Relaxed point defects in AlInN2 (Pna21)

Each is one defect in a periodic cell, named by the atoms that it adds and removes. Nearby atoms may have rearranged, and its site needn't be the most stable one. Unless it was free, the lattice is the bulk crystal's, which may come from another functional.

N in place of one In atom (Al16In15N33, charge -4), loosely relaxed in r2SCAN:
64
Lattice="-5.7142 -6.6454 5.3596 5.7142 -6.6454 5.3596 -5.7142 6.6454 5.3596" pbc="T T T"
N 0.589 -2.35 2.165
N -2.292 -0.984 2.186
Al -0.45 -0.828 2.651
N -0.291 -0.738 4.534
N -3.036 -2.647 4.635
N -3.483 -5.677 4.83
N 2.239 -5.615 4.826
N -0.564 -4.334 4.846
N -3.485 0.95 4.851
In -5.189 -2.494 5.064
Al -5.35 -5.817 5.344
Al 3.324 -4.175 5.338
In 0.522 -2.541 5.349
In -2.289 -0.786 5.322
Al -2.438 2.459 5.327
In -5.292 4.206 5.342
Al -2.381 -4.206 5.357
Al -5.29 0.805 5.352
Al 0.449 -5.857 5.458
N -5.378 -5.949 7.241
N -2.506 -4.069 7.199
N 3.233 -3.979 7.225
N -5.352 0.655 7.237
N -2.554 2.633 7.213
N -2.25 -7.646 7.446
N 0.353 -5.743 7.363
N -5.086 -2.352 7.385
N 0.583 -2.311 7.527
N -7.971 -0.987 7.518
N -2.26 -0.961 7.47
Al -0.305 -7.522 7.687
Al -3.286 -9.131 8.014
In -3.364 -5.856 8.003
In 2.362 -5.774 8.045
Al -3.28 -2.518 7.961
Al -6.105 -0.893 7.998
In -3.36 0.812 8.045
In -6.21 2.455 8.028
Al 2.466 -9.17 8.128
N 0.657 -9.069 8.075
In -6.171 -4.071 8.118
Al -0.472 -0.82 8.082
In -0.588 -4.055 8.165
N -2.916 -2.772 9.704
N -6.132 -0.613 9.837
N -3.187 -9.289 9.902
N -0.384 -7.257 9.856
N -8.983 -2.681 9.901
N -0.426 -0.668 9.94
N -0.622 -10.979 10.137
N -3.455 -5.704 10.198
N -6.426 -4.471 10.171
N -0.571 -4.314 10.32
In -8.057 -0.89 10.635
In -2.302 -7.479 10.674
Al -5.297 -5.814 10.678
Al -2.437 -4.174 10.714
In -2.938 -1.021 10.767
N -5.32 -1.123 11.072
N -5.379 -5.993 12.571
N -2.508 -4.028 12.615
In -6.215 -4.115 13.21
Al -3.304 -9.141 13.385
In -3.4 -5.841 13.378

N in place of one In atom (Al16In15N33, charge +3, atomic moments summing to 0.7 μB), loosely relaxed in r2SCAN:
64
Lattice="-5.7142 -6.6454 5.3596 5.7142 -6.6454 5.3596 -5.7142 6.6454 5.3596" pbc="T T T"
N -2.251 -0.936 2.136
N 0.594 -2.367 2.177
Al -0.424 -0.843 2.679
N -3.241 -2.667 4.47
N -0.385 -0.73 4.569
N 2.278 -5.622 4.809
N -0.618 -4.379 4.834
N -3.391 -5.743 4.887
N -3.514 0.953 4.869
Al -5.242 -5.835 5.349
Al 3.321 -4.12 5.339
In -5.214 -2.517 5.302
In 0.52 -2.54 5.331
In -2.384 -0.858 5.348
Al -5.347 0.826 5.346
Al 0.521 -5.745 5.423
Al -2.441 -4.169 5.367
Al -2.503 2.456 5.363
In -5.197 4.132 5.366
N -5.382 -5.972 7.224
N 3.221 -4.008 7.22
N -2.523 2.662 7.231
N 0.36 -5.88 7.26
N -2.564 -3.956 7.29
N -5.4 0.643 7.262
N -2.258 -7.628 7.497
N -5.153 -2.397 7.456
N 0.605 -2.349 7.502
N -7.922 -0.985 7.606
N -2.294 -0.99 7.58
Al 2.512 -9.115 7.944
Al -0.472 -7.379 7.933
In -3.386 -5.828 7.992
In -6.226 -4.163 8.023
In -0.553 -4.094 8.046
Al -3.403 -2.445 8.026
Al -6.085 -0.919 8.025
Al -0.441 -0.87 8.033
In -3.396 0.835 7.998
In -6.241 2.484 8.017
Al -3.295 -9.118 8.055
In 2.353 -5.785 8.06
N -0.329 -7.358 9.821
N -3.187 -9.25 9.932
N -8.912 -2.667 9.908
N -0.331 -0.712 9.912
N -0.562 -10.959 10.114
N -6.455 -4.566 10.136
N -5.67 -1.03 10.149
N -3.477 -5.669 10.177
N -0.714 -4.259 10.226
N -3.717 -2.432 10.166
In -2.316 -7.456 10.718
Al -5.257 -5.904 10.728
In -8.006 -0.929 10.718
In -2.269 -0.661 10.73
Al -2.54 -4.18 10.792
N -4.818 -1.915 10.832
N -4.97 -2.095 12.171
N -5.338 -6.001 12.602
N -2.543 -4.042 12.627
In -6.287 -4.266 13.307
Al -3.284 -9.15 13.385
In -3.36 -5.858 13.439

N in place of one In atom (Al16In15N33, charge +1, atomic moments summing to 0.7 μB), loosely relaxed in r2SCAN:
64
Lattice="-5.7142 -6.6454 5.3596 5.7142 -6.6454 5.3596 -5.7142 6.6454 5.3596" pbc="T T T"
N 0.591 -2.364 2.174
N -2.241 -0.933 2.153
Al -0.422 -0.836 2.683
N -3.24 -2.665 4.475
N -0.367 -0.776 4.572
N 2.293 -5.619 4.826
N -0.615 -4.401 4.833
N -3.392 -5.751 4.89
N -3.539 0.958 4.864
Al -5.263 -5.816 5.328
Al 3.362 -4.127 5.312
In 0.526 -2.559 5.336
In -5.225 -2.543 5.313
In -2.377 -0.84 5.336
Al -2.447 2.441 5.343
Al 0.527 -5.786 5.417
Al -2.44 -4.174 5.364
Al -5.355 0.818 5.355
In -5.197 4.129 5.361
N -5.393 -5.952 7.219
N 3.253 -3.996 7.206
N -2.554 2.651 7.225
N 0.363 -5.871 7.268
N -2.565 -3.957 7.289
N -5.4 0.637 7.276
N -2.247 -7.634 7.495
N -5.156 -2.401 7.466
N 0.602 -2.355 7.512
N -7.924 -0.981 7.608
N -2.297 -1.001 7.576
Al 2.479 -9.095 7.941
Al -0.44 -7.399 7.928
Al -3.29 -9.13 8.048
In -3.394 -5.838 7.981
Al -0.443 -0.854 8.033
In -3.371 0.844 8.01
In -6.252 2.481 8.012
In 2.37 -5.768 8.052
In -0.554 -4.101 8.053
Al -3.412 -2.452 8.06
Al -6.083 -0.927 8.064
In -6.227 -4.159 8.177
N -0.332 -7.366 9.828
N -3.181 -9.256 9.929
N -8.932 -2.682 9.901
N -0.34 -0.713 9.917
N -0.548 -10.952 10.015
N -3.491 -5.685 10.17
N -0.739 -4.263 10.237
N -3.668 -2.439 10.175
N -5.685 -0.987 10.159
N -6.401 -4.45 10.259
In -2.327 -7.451 10.716
Al -5.32 -5.867 10.696
In -7.971 -0.957 10.699
In -2.301 -0.714 10.726
Al -2.594 -4.158 10.777
N -4.863 -1.977 10.845
N -4.985 -2.124 12.254
N -5.345 -6.014 12.589
N -2.558 -4.033 12.627
In -6.201 -4.118 13.067
Al -3.281 -9.156 13.382
In -3.386 -5.858 13.433

N in place of one In atom (Al16In15N33, charge -1, atomic moments summing to 0.7 μB), loosely relaxed in r2SCAN:
64
Lattice="-5.7142 -6.6454 5.3596 5.7142 -6.6454 5.3596 -5.7142 6.6454 5.3596" pbc="T T T"
N 0.584 -2.351 2.182
N -2.271 -0.976 2.17
Al -0.444 -0.832 2.692
N -3.068 -2.655 4.612
N -0.335 -0.749 4.571
N 2.299 -5.626 4.842
N -0.584 -4.42 4.835
N -3.567 0.989 4.839
N -3.388 -5.75 4.886
In -5.217 -2.508 5.07
In 0.51 -2.562 5.331
In -2.35 -0.78 5.334
Al -2.446 2.457 5.336
Al 0.524 -5.857 5.377
Al -5.275 -5.825 5.355
Al -2.395 -4.195 5.399
Al 3.35 -4.14 5.35
Al -5.387 0.905 5.379
In -5.191 4.168 5.365
N -5.393 -5.966 7.238
N 0.326 -5.975 7.242
N 3.209 -3.993 7.234
N -2.562 2.638 7.222
N -2.525 -4.004 7.286
N -5.149 -2.379 7.295
N -5.402 0.718 7.26
N -2.251 -7.638 7.49
N 0.589 -2.363 7.515
N -2.284 -0.963 7.52
N -7.959 -0.962 7.597
Al -3.393 -2.452 7.908
Al -6.079 -0.901 7.919
Al -3.291 -9.136 8.04
N 0.566 -8.994 8.036
In -3.392 -5.852 7.989
In 2.339 -5.801 8.03
In -0.529 -4.154 8.046
Al -0.451 -0.847 8.028
In -3.388 0.847 8.028
In -6.296 2.516 8.015
Al 2.393 -9.115 8.097
Al -0.451 -7.475 8.101
In -6.207 -4.107 8.104
N -3.588 -2.439 9.848
N -5.641 -0.916 9.834
N -3.185 -9.263 9.93
N -8.926 -2.648 9.917
N -0.356 -0.707 9.915
N -0.463 -7.212 9.973
N -0.595 -11.017 10.131
N -3.514 -5.63 10.168
N -6.43 -4.443 10.18
N -0.742 -4.19 10.226
N -4.676 -1.726 10.548
In -2.405 -7.417 10.748
Al -5.333 -5.812 10.691
Al -2.623 -4.067 10.714
In -7.871 -0.948 10.678
In -2.344 -0.772 10.732
N -5.37 -5.999 12.585
N -2.593 -3.976 12.593
In -6.223 -4.119 13.22
Al -3.294 -9.141 13.399
In -3.405 -5.813 13.42

N in place of one In atom (Al16In15N33, charge -3, atomic moments summing to 0.7 μB), loosely relaxed in r2SCAN:
64
Lattice="-5.7142 -6.6454 5.3596 5.7142 -6.6454 5.3596 -5.7142 6.6454 5.3596" pbc="T T T"
N 0.593 -2.347 2.165
N -2.272 -0.984 2.169
Al -0.442 -0.828 2.66
N -0.298 -0.732 4.54
N -3.039 -2.646 4.615
N -3.49 -5.673 4.827
N 2.268 -5.623 4.814
N -0.571 -4.346 4.823
N -3.489 0.946 4.845
In -5.182 -2.503 5.069
Al 3.329 -4.16 5.341
In 0.514 -2.531 5.348
In -2.294 -0.796 5.328
Al -5.299 0.808 5.348
Al -2.44 2.458 5.333
In -5.275 4.173 5.347
Al -5.342 -5.809 5.351
Al 0.5 -5.787 5.422
Al -2.392 -4.202 5.359
N -5.379 -5.948 7.245
N -2.505 -4.06 7.211
N 3.231 -3.99 7.23
N -5.366 0.66 7.24
N -2.557 2.631 7.219
N 0.361 -5.815 7.308
N -5.094 -2.348 7.381
N -2.261 -7.643 7.458
N 0.582 -2.335 7.53
N -7.964 -0.986 7.545
N -2.261 -0.966 7.481
Al -0.351 -7.53 7.797
Al -3.287 -9.136 8.026
N 0.647 -9.069 8.042
In -3.369 -5.847 8.018
In 2.367 -5.798 8.037
Al -3.291 -2.512 7.982
Al -6.101 -0.891 7.994
In -3.364 0.812 8.02
In -6.221 2.474 8.004
Al 2.459 -9.163 8.099
In -6.172 -4.076 8.122
In -0.572 -4.102 8.126
Al -0.467 -0.832 8.069
N -3.014 -2.728 9.756
N -3.195 -9.284 9.914
N -0.392 -7.262 9.852
N -8.99 -2.687 9.903
N -6.129 -0.68 9.901
N -0.43 -0.68 9.947
N -0.621 -10.981 10.134
N -3.457 -5.7 10.204
N -6.419 -4.452 10.188
N -0.591 -4.314 10.282
In -2.31 -7.473 10.692
Al -5.296 -5.812 10.687
Al -2.461 -4.153 10.704
In -8.12 -0.882 10.655
In -2.638 -0.943 10.707
N -5.386 -1.108 11.039
N -5.377 -6.003 12.58
N -2.508 -4.022 12.603
In -6.215 -4.124 13.22
Al -3.302 -9.149 13.388
In -3.397 -5.825 13.37

Al in place of one N atom (Al17In16N31, charge +2), loosely relaxed in r2SCAN:
64
Lattice="-5.7142 -6.6454 5.3596 5.7142 -6.6454 5.3596 -5.7142 6.6454 5.3596" pbc="T T T"
N -2.329 -0.986 2.221
N 0.554 -2.344 2.252
Al -0.512 -0.843 2.722
N -3.272 -2.679 4.51
N -0.431 -0.702 4.608
N -3.528 -5.727 4.823
N 2.228 -5.596 4.757
N -0.668 -4.332 4.88
N -3.531 0.992 4.875
Al 0.432 -5.839 5.239
Al -5.365 -5.827 5.323
Al -2.534 -4.179 5.319
In 0.474 -2.502 5.314
In -2.453 -0.883 5.337
Al -5.377 0.929 5.266
Al 3.283 -4.118 5.358
In -5.249 -2.337 5.433
Al -2.463 2.472 5.385
In -5.054 4.186 5.51
N 0.421 -6.085 7.105
N -5.481 -6.045 7.181
N -2.591 -4.027 7.222
N 3.198 -4.003 7.249
N -5.475 0.781 7.156
N -2.591 2.629 7.257
N 0.548 -9 7.426
N -2.305 -7.635 7.458
N 0.461 -2.374 7.57
N -2.296 -1.145 7.604
In -0.517 -4.365 7.694
Al -3.662 -2.623 7.908
Al -6.276 -0.728 7.906
Al -0.418 -0.71 7.872
Al 2.335 -9.146 8.014
Al -0.474 -7.504 7.956
In -3.487 -5.867 7.976
In -3.437 0.79 7.96
Al -3.316 -9.136 8.068
In 2.353 -5.787 8.088
In -6.144 -4.096 8.052
In -6.316 2.538 8.06
Al -1.432 -2.42 9.148
N -0.439 -7.182 9.79
N -0.507 -0.84 9.846
N -6.032 -0.708 9.766
N -3.239 -9.261 9.941
N -8.917 -2.645 9.912
N -3.16 -2.597 9.868
N -0.723 -4.057 10.011
N -0.616 -10.917 10.191
N -3.539 -5.675 10.157
N -6.399 -4.35 10.261
In -5.276 -2.558 10.617
In -8.029 -0.822 10.648
In -2.38 -7.444 10.651
Al -5.349 -5.811 10.7
Al -2.546 -4.213 10.733
In -2.509 -0.657 10.865
N -5.384 -5.877 12.579
N -2.568 -4.007 12.576
N -2.357 -7.629 12.835
Al -3.342 -9.156 13.397
In -3.411 -5.805 13.377
In -6.29 -4.089 13.386

Al in place of one N atom (Al17In16N31, charge +4), loosely relaxed in r2SCAN:
64
Lattice="-5.7142 -6.6454 5.3596 5.7142 -6.6454 5.3596 -5.7142 6.6454 5.3596" pbc="T T T"
Al -0.292 -0.56 1.472
N -2.105 -0.9 2.103
N 0.448 -2.16 2.235
Al -1.101 -1.727 3.531
N -2.886 -2.46 4.403
N -3.354 -5.568 4.717
N -0.516 -4.198 4.773
N -3.452 1.048 4.818
N 2.298 -5.598 4.876
N -0.392 -0.755 4.885
In -5.097 3.986 5.211
Al 0.461 -5.758 5.334
Al -2.335 -4.089 5.297
In -5.101 -2.443 5.296
Al -5.26 0.825 5.315
Al -2.403 2.531 5.344
Al 3.365 -4.107 5.365
In 0.669 -2.533 5.568
In -2.419 -0.635 5.623
N 0.366 -5.916 7.207
N -2.525 -3.979 7.178
N -5.307 0.647 7.194
N -2.619 2.741 7.217
N 3.301 -4.003 7.254
N 0.581 -8.902 7.434
N -2.323 -7.519 7.531
N -5.084 -2.372 7.472
N -7.919 -0.984 7.455
N 0.639 -2.366 7.723
N -2.26 -0.925 7.744
Al 2.355 -9.111 7.895
In -6.194 2.393 7.931
Al -0.448 -7.406 7.996
In -3.516 -5.756 8.015
In 2.356 -5.777 8.011
In -6.129 -4.241 8.006
In -0.567 -4.189 8.023
Al -3.294 -2.504 8.042
Al -6.116 -0.856 8.002
Al -3.361 -9.023 8.072
Al -0.415 -0.861 8.107
In -3.385 0.946 8.089
N -3.181 -9.265 9.93
N -0.28 -7.328 9.869
N -3.227 -2.678 9.908
N -8.816 -2.562 9.944
N -6.021 -0.629 9.878
Al 0.545 -12.278 9.986
N -0.545 -10.83 10.106
N -3.474 -5.682 10.248
N -6.295 -4.341 10.246
N -0.612 -4.331 10.199
N -0.295 -0.646 10.244
In -2.504 -0.825 10.529
In -2.275 -7.458 10.634
In -5.247 -2.487 10.617
Al -2.432 -4.162 10.695
In -8.014 -0.726 10.708
Al -5.275 -5.828 10.835
N -2.475 -3.946 12.563
N -5.362 -5.905 12.864
In -3.221 -5.822 13.245
In -6.323 -3.971 13.269
Al -3.182 -9.118 13.429

Al in place of one N atom (Al17In16N31, charge +6), loosely relaxed in r2SCAN:
64
Lattice="-5.7142 -6.6454 5.3596 5.7142 -6.6454 5.3596 -5.7142 6.6454 5.3596" pbc="T T T"
N 0.601 -2.371 2.113
N -2.25 -0.988 2.291
Al -0.396 -0.902 2.735
N -3.2 -2.668 4.59
N -0.371 -0.74 4.593
N -3.421 -5.702 4.773
N -0.603 -4.349 4.786
N -3.491 0.974 4.91
In -5.254 -2.546 4.973
Al -5.213 -5.844 5.338
Al -2.41 -4.213 5.31
Al 3.242 -4.216 5.291
In 0.505 -2.543 5.327
In -2.372 -0.848 5.328
Al -5.352 0.821 5.314
Al -2.425 2.515 5.255
In -5.16 4.086 5.301
Al 0.421 -5.777 5.351
N -2.429 2.8 7.115
N -5.364 -6.037 7.21
N 0.355 -6.045 7.178
N -2.46 -4.135 7.189
N 3.085 -4.067 7.175
N -5.411 0.662 7.21
N -2.271 -7.602 7.472
N 0.499 -2.373 7.499
N 0.576 -9.034 7.6
N -2.506 -0.933 7.659
In -3.395 1.119 7.667
Al -3.301 -9.089 8.003
Al -0.481 -7.497 7.998
In -3.395 -5.859 8.037
In -6.443 -4.437 7.982
In -0.418 -4.26 7.995
Al -0.458 -0.837 8.049
In -6.283 2.572 7.995
Al 2.424 -9.157 8.051
In 2.264 -5.887 8.088
Al -2.757 -2.675 8.103
Al -6.493 -0.498 8.062
Al -3.976 -0.827 9.223
N -8.896 -2.636 9.835
N -5.815 -0.804 9.755
N -3.217 -9.343 9.87
N -0.396 -7.337 9.893
N -3.288 -2.497 9.879
N -0.276 -0.712 9.9
N -3.461 0.796 10.043
N -6.333 -4.36 10.094
N -0.618 -11.014 10.236
N -3.497 -5.653 10.189
N -0.646 -4.3 10.161
In -2.412 -7.494 10.63
Al -5.309 -5.866 10.686
Al -2.446 -4.188 10.713
In -8.131 -0.861 10.7
In -5.299 -2.697 10.849
In -2.04 -0.78 10.967
N -5.481 -5.984 12.559
N -2.559 -4.001 12.566
N -2.379 -7.627 12.806
Al -3.369 -9.15 13.339
In -3.493 -5.793 13.319
In -6.275 -4.215 13.402

Al in place of one N atom (Al17In16N31, charge -2), loosely relaxed in r2SCAN:
64
Lattice="-5.7142 -6.6454 5.3596 5.7142 -6.6454 5.3596 -5.7142 6.6454 5.3596" pbc="T T T"
N 0.593 -2.342 2.191
N -2.249 -0.972 2.152
Al -0.439 -0.868 2.702
N -3.118 -2.672 4.424
N -0.343 -0.694 4.575
N 2.231 -5.688 4.815
N -3.467 -5.609 4.911
N -0.567 -4.255 4.865
N -3.475 0.922 4.885
In -5.239 -2.574 5.063
Al 3.277 -4.181 5.324
Al -5.299 -5.785 5.359
Al 0.431 -5.773 5.383
Al -2.394 -4.122 5.385
In 0.543 -2.476 5.389
In -2.364 -0.898 5.376
Al -5.308 0.798 5.372
Al -2.476 2.45 5.405
In -5.196 4.123 5.381
N -5.401 -6.07 7.211
N 0.387 -5.993 7.227
N 3.086 -4.067 7.214
N -2.301 -4.041 7.267
N -5.479 0.807 7.254
N -2.642 2.607 7.266
N 0.575 -8.994 7.406
N -2.318 -7.619 7.534
Al -5.069 -2.349 7.471
N -2.072 -0.915 7.535
N 0.637 -2.35 7.551
Al 2.413 -9.127 7.932
Al -0.469 -7.484 7.946
In -3.417 -5.737 8.005
In -3.456 0.707 8.012
Al -3.316 -9.133 8.072
In 2.331 -5.878 8.067
In -6.34 -4.305 8.095
In -0.365 -4.2 8.057
Al -2.898 -2.496 8.144
Al -0.309 -0.806 8.064
Al -6.378 -0.592 8.141
In -6.262 2.586 8.073
N -0.378 -7.272 9.798
N -3.189 -9.267 9.948
N -8.914 -2.674 9.929
N -0.262 -0.704 9.935
N -0.681 -11.058 10.012
N -3.022 -2.605 10.024
N -6.186 -0.566 10.014
N -3.451 -5.653 10.188
N -0.561 -4.315 10.206
N -6.371 -4.37 10.36
In -5.188 -2.485 10.416
In -2.297 -7.456 10.731
Al -5.264 -5.834 10.738
Al -2.377 -4.186 10.736
In -2.271 -0.751 10.719
In -8.145 -0.823 10.751
N -5.319 -5.957 12.598
N -2.506 -4.01 12.584
N -2.419 -7.51 12.923
In -6.301 -4.162 13.201
Al -3.263 -9.136 13.404
In -3.422 -5.714 13.457

Al in place of one N atom (Al17In16N31, charge +3, atomic moments summing to 0.6 μB), loosely relaxed in r2SCAN:
64
Lattice="-5.7142 -6.6454 5.3596 5.7142 -6.6454 5.3596 -5.7142 6.6454 5.3596" pbc="T T T"
N 0.556 -2.341 2.243
N -2.325 -0.983 2.217
Al -0.507 -0.835 2.715
N -3.276 -2.669 4.531
N -0.422 -0.689 4.597
N -3.535 -5.724 4.819
N 2.214 -5.606 4.758
N -0.67 -4.33 4.887
N -3.519 0.994 4.874
Al -5.367 -5.843 5.322
Al 0.425 -5.839 5.26
Al -2.533 -4.184 5.32
Al 3.255 -4.125 5.348
In 0.467 -2.495 5.312
In -2.434 -0.866 5.319
Al -5.363 0.906 5.28
In -5.261 -2.423 5.392
Al -2.445 2.483 5.361
In -5.042 4.166 5.508
N 0.409 -6.09 7.131
N -5.474 -6.015 7.192
N -2.597 -4.03 7.226
N 3.16 -3.999 7.236
N -5.467 0.752 7.169
N -2.579 2.632 7.237
N 0.554 -9.007 7.45
N -2.299 -7.632 7.479
N 0.445 -2.37 7.574
N -2.296 -1.118 7.585
In -0.519 -4.361 7.691
Al -3.586 -2.578 7.885
Al -0.422 -0.701 7.862
Al 2.345 -9.145 8.023
Al -0.471 -7.517 7.985
In -3.477 -5.87 7.983
In -6.213 -4.1 7.994
Al -6.322 -0.686 7.971
In -3.432 0.807 7.963
Al -3.313 -9.138 8.064
In 2.342 -5.794 8.086
In -6.307 2.536 8.062
Al -1.402 -2.428 9.157
N -0.414 -7.247 9.844
N -3.158 -2.601 9.841
N -0.507 -0.843 9.849
N -6.048 -0.711 9.805
N -3.247 -9.264 9.935
N -8.911 -2.638 9.907
N -0.712 -4.077 10.016
N -0.637 -10.942 10.19
N -3.525 -5.675 10.156
N -6.365 -4.312 10.188
In -2.393 -7.451 10.653
Al -5.337 -5.797 10.676
Al -2.537 -4.215 10.731
In -5.261 -2.536 10.653
In -8.046 -0.82 10.67
In -2.509 -0.656 10.861
N -5.394 -5.866 12.557
N -2.56 -4.004 12.578
N -2.368 -7.624 12.836
Al -3.36 -9.147 13.398
In -3.424 -5.796 13.373
In -6.296 -4.095 13.386

Al in place of one N atom (Al17In16N31, charge +5, atomic moments summing to 0.5 μB), loosely relaxed in r2SCAN:
64
Lattice="-5.7142 -6.6454 5.3596 5.7142 -6.6454 5.3596 -5.7142 6.6454 5.3596" pbc="T T T"
Al -0.363 -0.695 1.411
N -2.117 -0.919 2.097
N 0.449 -2.167 2.241
Al -1.104 -1.735 3.547
N -2.888 -2.46 4.406
N -3.359 -5.575 4.735
N -0.519 -4.192 4.772
N -3.452 1.048 4.814
N 2.292 -5.588 4.866
N -0.392 -0.749 4.884
In -5.08 3.956 5.174
Al 0.46 -5.753 5.331
Al -2.337 -4.09 5.29
In -5.095 -2.442 5.28
Al -5.261 0.822 5.31
Al -2.405 2.528 5.347
Al 3.363 -4.109 5.362
In 0.674 -2.53 5.559
In -2.424 -0.633 5.624
N 0.367 -5.92 7.203
N -2.528 -3.971 7.176
N 3.277 -4 7.249
N -5.308 0.656 7.187
N -2.607 2.746 7.215
N 0.579 -8.916 7.452
N -2.31 -7.531 7.522
N -5.075 -2.344 7.455
N -7.92 -0.979 7.466
N 0.632 -2.356 7.716
N -2.265 -0.921 7.748
Al 2.355 -9.119 7.899
In -6.2 2.386 7.934
Al -0.436 -7.412 7.998
In 2.356 -5.785 8.01
In -0.544 -4.181 8.01
Al -3.297 -2.495 8.045
Al -6.113 -0.834 8.004
Al -3.354 -9.025 8.071
In -3.353 -5.747 8.078
In -6.201 -4.075 8.068
Al -0.421 -0.855 8.089
In -3.39 0.958 8.078
N -3.174 -9.263 9.928
N -0.282 -7.329 9.868
N -3.238 -2.687 9.906
N -8.805 -2.565 9.936
N -6.014 -0.63 9.88
Al 0.546 -12.29 9.991
N -0.539 -10.844 10.137
N -6.29 -4.337 10.245
N -0.618 -4.337 10.186
N -0.3 -0.659 10.235
N -3.47 -5.686 10.256
In -2.537 -0.819 10.487
In -5.244 -2.476 10.649
In -2.263 -7.473 10.655
Al -2.427 -4.153 10.703
In -8.008 -0.73 10.7
Al -5.276 -5.83 10.834
N -2.478 -3.956 12.567
N -5.365 -5.902 12.852
In -3.232 -5.824 13.257
In -6.323 -3.981 13.289
Al -3.198 -9.106 13.425

Al in place of one N atom (Al17In16N31, charge -1, atomic moments summing to 0.5 μB), loosely relaxed in r2SCAN:
64
Lattice="-5.7142 -6.6454 5.3596 5.7142 -6.6454 5.3596 -5.7142 6.6454 5.3596" pbc="T T T"
N 0.593 -2.338 2.181
N -2.251 -0.968 2.16
Al -0.437 -0.859 2.699
N -3.12 -2.668 4.433
N -0.339 -0.697 4.573
N 2.227 -5.687 4.818
N -3.458 -5.625 4.903
N -0.578 -4.271 4.869
N -3.477 0.926 4.88
In -5.245 -2.574 5.012
Al 3.278 -4.183 5.322
Al -5.297 -5.791 5.354
Al 0.431 -5.781 5.384
Al -2.405 -4.122 5.377
In 0.538 -2.484 5.382
In -2.358 -0.885 5.362
Al -5.306 0.8 5.363
Al -2.475 2.451 5.401
In -5.192 4.119 5.371
N -5.397 -6.041 7.219
N 0.352 -5.98 7.23
N 3.084 -4.074 7.212
N -2.393 -3.989 7.269
N -5.46 0.788 7.252
N -2.629 2.617 7.26
N 0.579 -8.995 7.431
Al -5.06 -2.376 7.43
N -2.316 -7.617 7.531
N 0.626 -2.355 7.545
N -2.068 -0.884 7.526
Al 2.424 -9.131 7.941
Al -0.474 -7.482 7.955
In -3.412 -5.759 8.01
In -0.413 -4.187 8.047
In -3.433 0.739 8.015
Al -3.315 -9.132 8.068
In 2.308 -5.876 8.064
In -6.372 -4.308 8.107
Al -0.303 -0.803 8.064
In -6.252 2.59 8.072
Al -2.874 -2.423 8.187
Al -6.363 -0.549 8.171
N -0.385 -7.275 9.808
N -3.193 -9.272 9.944
N -8.91 -2.674 9.921
N -0.269 -0.709 9.936
N -0.68 -11.063 10.011
N -3.039 -2.6 10.037
N -6.159 -0.604 10.014
N -3.45 -5.648 10.185
N -0.567 -4.314 10.2
N -6.365 -4.373 10.361
In -5.183 -2.507 10.483
In -2.315 -7.457 10.709
Al -5.26 -5.842 10.737
Al -2.377 -4.186 10.739
In -8.14 -0.837 10.75
In -2.27 -0.74 10.735
N -5.292 -5.967 12.599
N -2.497 -4.018 12.589
N -2.363 -7.557 12.907
In -6.293 -4.18 13.204
Al -3.274 -9.153 13.4
In -3.396 -5.738 13.45

In in place of one N atom (Al16In17N31, charge +2, atomic moments summing to 1.3 μB), loosely relaxed in r2SCAN:
64
Lattice="-5.7142 -6.6454 5.3596 5.7142 -6.6454 5.3596 -5.7142 6.6454 5.3596" pbc="T T T"
N 0.574 -2.362 2.207
N -2.303 -0.988 2.223
Al -0.559 -1.044 2.849
N -3.209 -2.655 4.598
N -0.341 -0.672 4.656
N -3.531 -5.661 4.762
N -3.465 0.99 4.835
N 2.264 -5.69 4.878
N -0.613 -4.321 4.863
In -2.408 -0.812 5.342
Al 0.433 -5.812 5.391
Al -2.438 -4.171 5.373
Al 3.306 -4.186 5.36
In 0.536 -2.553 5.353
In -5.2 -2.543 5.377
Al -5.277 0.834 5.37
Al -2.492 2.496 5.389
In -5.197 4.143 5.365
In -5.297 -5.863 6.605
N 3.2 -3.971 7.246
N -5.377 0.684 7.249
N 0.359 -5.95 7.265
N -2.479 -4.012 7.264
N -2.654 2.634 7.252
N 0.637 -8.939 7.517
N 0.61 -2.365 7.489
N -7.934 -1.024 7.534
N -2.302 -0.987 7.483
N -2.205 -7.662 7.557
N -5.101 -2.295 7.551
Al -0.518 -0.979 7.949
In 2.356 -5.79 8.026
In -0.484 -4.15 8.038
Al -3.288 -2.501 8.045
Al -3.322 -9.111 8.07
Al 2.407 -9.144 8.095
Al -0.389 -7.457 8.064
Al -6.129 -0.815 8.064
In -3.391 0.791 8.066
In -6.186 2.466 8.065
In -6.293 -3.975 8.237
In -3.204 -5.813 8.258
N -0.378 -0.76 9.82
N -3.19 -9.31 9.933
N -0.312 -7.348 9.944
N -8.921 -2.621 9.933
N -3.166 -2.632 9.929
N -6.078 -0.663 9.942
N -0.591 -10.985 10.081
N -0.587 -4.299 10.213
N -3.42 -5.685 10.44
N -6.319 -4.259 10.422
In -2.282 -7.557 10.723
In -5.134 -2.414 10.713
In -8.078 -0.801 10.734
In -2.315 -0.816 10.749
Al -5.282 -5.801 10.838
Al -2.379 -4.109 10.763
N -2.453 -3.931 12.628
N -5.369 -5.922 12.851
In -3.153 -5.817 13.164
In -6.372 -3.913 13.162
Al -3.307 -9.123 13.413
Al -5.293 -5.781 14.792
